Relaxed structures from a DFT study of interstitial Cl in amorphous Ga2O3

They can include metastable forms and reference structures, such as a clean host or a free molecule. Learned potentials proposed many of the starting structures, and made any amorphous part.

A periodic cell (ClGa72O108, charge -1), relaxed in r2SCAN:
181
Lattice="12.8654 0 0 0 12.8654 0 0 0 12.8654" pbc="T T T"
Ga 10.762 6.173 0.127
O 5.021 11.247 0.083
O 6.476 7.014 0.226
Ga 5.888 4.2 0.296
O 0.343 12.127 0.347
O 3.343 0.949 0.484
O 12.226 9.326 0.487
Ga 6.82 11.105 0.478
O 1.765 6.263 0.569
Ga 7.013 1.299 0.698
Ga 7.998 6.291 0.797
Ga 11.451 11.249 0.927
Ga 1.863 2.022 1.016
Ga 2.191 8.01 0.983
O 2.575 3.819 1.099
O 9.836 10.029 1.112
Ga 5.343 8.089 1.154
O 8.386 2.307 1.303
Ga 4.312 12.442 1.293
O 12.766 4.169 1.43
Ga 11.361 1.485 1.753
O 5.86 0.516 1.927
O 11.002 6.279 1.929
O 3.729 7.677 1.904
O 10.591 12.715 1.908
O 6.013 9.519 2.046
O 0.336 1.546 2.068
O 5.474 4.069 2.118
Ga 1.447 5.189 2.058
O 7.643 11.436 2.153
Ga 12.253 8.962 2.318
O 8.347 5.556 2.431
O 1.146 8.366 2.544
Ga 8.61 9.892 2.505
O 8.403 8.083 2.631
O 10.632 2.887 2.694
O 12.216 10.784 2.728
Ga 11.563 4.637 2.792
O 3.785 11.517 2.785
Ga 3.78 3.707 2.879
O 2.682 2.194 3.024
O 5.884 6.73 2.998
Ga 6.787 4.926 3.235
O 3.002 5.377 3.234
Ga 9.919 6.875 3.373
Ga 6.802 12.724 3.43
Ga 9.044 2.506 3.634
O 0.312 5.411 3.563
Ga 4.124 6.91 3.605
Ga 9.9 12.352 3.579
O 11.197 8.315 3.692
Ga 5.294 9.91 3.69
O 8.503 0.675 3.765
Ga 1.051 1.771 3.753
O 7.388 3.252 3.874
O 9.453 10.614 4.009
Ga 7.331 7.431 4.117
Ga 1.99 8.903 4.102
O 10.493 5.208 4.194
O 3.841 8.851 4.215
Ga 2.737 11.944 4.171
O 1.199 0.053 4.301
Ga 12.722 11.552 4.352
O 6.059 11.372 4.536
O 11.346 0.1 4.563
O 5.796 0.92 4.742
O 4.501 3.633 4.701
O 1.565 10.558 4.667
O 6.424 8.819 4.887
O 12.813 2.569 4.969
Ga 6.069 2.651 5.041
O 7.009 5.729 4.968
O 9.086 7.536 4.979
Ga 10.415 9.39 5.073
Ga 0.626 6.132 5.229
O 9.963 2.746 5.326
O 1.691 7.614 5.366
O 4.118 6.526 5.479
O 11.898 10.444 5.633
Ga 11.334 1.573 5.715
O 3.572 12.164 5.808
Ga 10.642 4.558 5.896
Ga 3.624 4.799 5.855
O 1.734 4.712 5.954
Ga 5.413 12.423 5.991
O 12.006 6.277 6.31
Ga 0.666 3.347 6.548
Ga 7.567 4.955 6.518
O 6.722 3.3 6.584
Ga 3.239 7.725 6.643
Ga 6.383 8.828 6.688
O 9.313 5.397 6.837
O 9.766 9.164 6.776
Cl 8.922 11.99 6.771
Ga 9.277 7.316 6.893
O 11.789 3.666 7.104
Ga 2.517 11.329 7.098
O 1.459 1.835 7.182
O 2.984 9.527 7.189
O 11.606 0.758 7.396
O 5.947 10.443 7.43
Ga 12.46 10.39 7.391
O 6.207 0.09 7.527
O 7.52 7.632 7.458
O 4.144 4.661 7.606
O 0.829 11.771 7.612
O 4.978 8.039 7.723
O 0.252 8.681 7.757
Ga 12.102 7.063 8.043
O 4.593 2.09 8.072
Ga 5.688 3.696 8.134
O 2.384 6.909 8.112
O 9.053 1.987 8.161
O 6.826 5.215 8.193
Ga 9.985 0.507 8.281
Ga 2.849 2.339 8.312
Ga 7.234 11.536 8.335
O 10.346 7.51 8.529
O 3.646 11.686 8.531
Ga 0.272 0.844 8.601
Ga 4.381 9.845 8.626
Ga 6.165 6.836 8.708
O 11.173 10.617 8.687
Ga 9.854 9.321 8.753
O 2.123 3.858 9.042
Ga 11.513 3.937 8.998
Ga 1.685 8.435 9.023
Ga 5.902 1.085 9.132
Ga 3.131 5.495 9.137
O 12.462 5.562 9.095
O 8.154 10.031 9.198
O 12.63 2.522 9.494
O 6.66 2.798 9.48
O 2.05 1.128 9.57
Ga 8.557 2.991 9.565
O 9.896 4.198 9.732
O 4.799 6.072 9.815
O 7.193 12.714 9.791
O 3.079 9.211 9.876
O 9.847 12.521 9.891
Ga 3.172 12.583 10.035
O 0.398 7.822 10.164
O 5.366 10.234 10.234
O 12.561 12.836 10.188
O 6.76 7.595 10.329
Ga 11.366 11.359 10.429
O 4.636 0.742 10.54
Ga 6.967 9.403 10.515
Ga 1.331 2.905 10.58
Ga 0.407 6.036 10.747
O 2.294 5.908 10.813
O 10.401 9.288 10.939
O 0.046 10.29 10.918
Ga 8.532 0.241 11.045
O 8.683 2.108 11.271
O 3.084 3.212 11.416
O 2.771 11.52 11.425
O 0.348 4.301 11.461
Ga 5.359 6.83 11.457
Ga 12.17 8.668 11.487
Ga 3.874 9.924 11.567
Ga 4.197 1.863 11.916
Ga 12.397 0.507 11.985
O 12.068 6.839 11.996
O 10.894 12.003 12.145
O 0.873 1.905 12.228
O 4.601 8.353 12.247
O 7.637 9.812 12.208
Ga 1.206 10.858 12.219
Ga 2.827 4.932 12.327
O 4.648 5.316 12.432
Ga 9.364 9.116 12.458
O 5.797 2.42 12.638
O 7.584 12.699 12.578
Ga 8.97 3.275 12.709
Ga 12.159 3.484 12.681
O 10.461 4.373 12.702
O 7.635 4.639 12.717
O 9.285 7.256 12.747
O 11.255 1.851 12.799
O 2.283 9.478 12.801

A periodic cell (ClGa72O108, charge -1), relaxed in HSE06:
181
Lattice="12.8654 0 0 0 12.8654 0 0 0 12.8654" pbc="T T T"
Ga 10.741 6.173 0.127
O 5.033 11.258 0.088
O 6.46 7.024 0.236
Ga 5.882 4.197 0.31
O 0.358 12.127 0.346
O 3.351 0.955 0.487
O 12.234 9.332 0.502
Ga 6.828 11.119 0.463
O 1.762 6.266 0.575
Ga 7.011 1.3 0.691
Ga 7.981 6.31 0.807
Ga 11.467 11.252 0.929
Ga 1.865 2.027 1.004
Ga 2.185 8.013 0.99
O 2.563 3.824 1.103
Ga 5.326 8.11 1.146
O 9.845 10.035 1.109
O 8.382 2.308 1.277
Ga 4.317 12.444 1.294
O 12.752 4.176 1.423
Ga 11.366 1.495 1.747
O 5.873 0.51 1.921
O 10.977 6.265 1.928
O 3.725 7.669 1.897
O 10.619 12.72 1.921
O 0.34 1.564 2.062
O 5.47 4.07 2.129
Ga 1.441 5.186 2.053
O 5.995 9.518 2.054
O 7.641 11.424 2.143
Ga 12.258 8.972 2.328
O 8.332 5.585 2.442
Ga 8.627 9.899 2.5
O 8.398 8.1 2.638
O 1.147 8.374 2.553
O 10.628 2.883 2.698
O 12.217 10.785 2.739
Ga 11.557 4.64 2.789
O 3.774 11.536 2.781
Ga 3.774 3.713 2.889
O 2.68 2.206 3.028
O 5.878 6.726 3.009
Ga 6.784 4.933 3.241
O 2.998 5.38 3.229
Ga 9.908 6.869 3.373
Ga 6.811 12.718 3.42
O 0.311 5.405 3.557
Ga 4.122 6.909 3.6
Ga 9.915 12.354 3.58
Ga 1.055 1.761 3.744
Ga 9.054 2.501 3.655
O 11.183 8.318 3.681
Ga 5.3 9.899 3.699
O 8.513 0.67 3.754
O 7.403 3.26 3.873
O 9.462 10.62 4.005
Ga 7.325 7.436 4.111
Ga 1.994 8.901 4.111
O 10.498 5.204 4.197
O 3.84 8.844 4.198
Ga 2.734 11.944 4.167
O 1.195 0.044 4.284
Ga 12.728 11.541 4.364
O 6.046 11.381 4.528
O 11.345 0.078 4.592
O 5.815 0.932 4.73
O 4.501 3.636 4.706
O 1.571 10.557 4.662
O 6.422 8.817 4.897
O 12.822 2.544 4.974
Ga 6.074 2.662 5.029
O 7 5.734 4.969
O 9.078 7.527 4.972
Ga 10.42 9.394 5.065
Ga 0.634 6.126 5.22
O 9.981 2.736 5.332
O 1.684 7.615 5.372
O 4.096 6.527 5.477
O 11.914 10.418 5.641
Ga 11.345 1.559 5.72
O 3.568 12.171 5.801
Ga 10.637 4.551 5.894
O 1.734 4.705 5.948
Ga 3.625 4.8 5.861
Ga 5.404 12.449 5.966
O 12.016 6.279 6.299
Ga 0.667 3.341 6.536
Ga 7.558 4.969 6.518
O 6.718 3.313 6.572
Ga 3.234 7.719 6.655
Ga 6.379 8.81 6.695
O 9.307 5.399 6.82
O 9.753 9.165 6.758
Cl 8.919 11.981 6.785
Ga 9.267 7.317 6.88
O 11.803 3.689 7.101
Ga 2.529 11.319 7.094
O 1.456 1.845 7.196
O 3.018 9.527 7.164
O 11.609 0.767 7.41
Ga 12.473 10.377 7.403
O 6.19 0.069 7.516
O 7.52 7.622 7.46
O 5.957 10.414 7.454
O 4.141 4.657 7.608
O 0.841 11.749 7.597
O 4.981 8.021 7.726
O 0.252 8.667 7.804
Ga 12.093 7.056 8.017
O 4.589 2.088 8.062
Ga 5.686 3.692 8.121
O 2.392 6.905 8.128
O 9.041 1.948 8.161
O 6.814 5.215 8.187
Ga 9.992 0.486 8.29
Ga 2.848 2.33 8.323
Ga 7.225 11.527 8.331
O 10.347 7.524 8.502
O 3.646 11.675 8.53
Ga 0.27 0.865 8.615
Ga 4.39 9.842 8.617
Ga 6.161 6.83 8.718
Ga 9.848 9.331 8.721
O 11.175 10.613 8.688
Ga 11.533 3.956 8.996
Ga 5.898 1.085 9.112
O 2.146 3.848 9.061
Ga 3.136 5.487 9.15
O 12.462 5.593 9.106
Ga 1.688 8.408 9.057
O 8.158 10.027 9.201
O 12.644 2.541 9.489
O 6.664 2.791 9.454
Ga 8.562 2.984 9.54
O 2.05 1.116 9.568
O 9.899 4.188 9.692
O 4.798 6.069 9.827
O 7.18 12.713 9.775
O 3.086 9.214 9.859
O 9.838 12.512 9.903
Ga 3.177 12.576 10.03
O 0.448 7.835 10.246
O 5.368 10.217 10.234
O 12.544 12.849 10.184
O 6.754 7.593 10.333
Ga 11.366 11.356 10.437
O 4.628 0.756 10.526
Ga 6.971 9.398 10.514
Ga 1.333 2.917 10.592
O 2.289 5.883 10.822
Ga 0.403 6.043 10.77
O 0.043 10.303 10.93
Ga 8.511 0.258 11.024
O 10.414 9.292 10.957
O 8.678 2.122 11.252
O 3.079 3.208 11.439
O 2.779 11.508 11.415
O 0.322 4.299 11.452
Ga 5.359 6.829 11.464
Ga 12.173 8.679 11.509
Ga 3.869 9.911 11.547
Ga 4.198 1.86 11.915
Ga 12.405 0.504 11.988
O 12.043 6.841 12.001
O 0.879 1.902 12.222
O 4.597 8.354 12.24
O 7.642 9.819 12.203
Ga 1.216 10.858 12.22
O 10.919 12.007 12.152
Ga 2.835 4.932 12.339
O 4.651 5.312 12.437
Ga 9.366 9.123 12.46
O 5.792 2.423 12.642
O 7.586 12.71 12.563
Ga 8.949 3.287 12.695
Ga 12.141 3.495 12.68
O 10.444 4.375 12.688
O 7.622 4.651 12.737
O 11.27 1.854 12.799
O 9.272 7.264 12.761
O 2.282 9.472 12.798
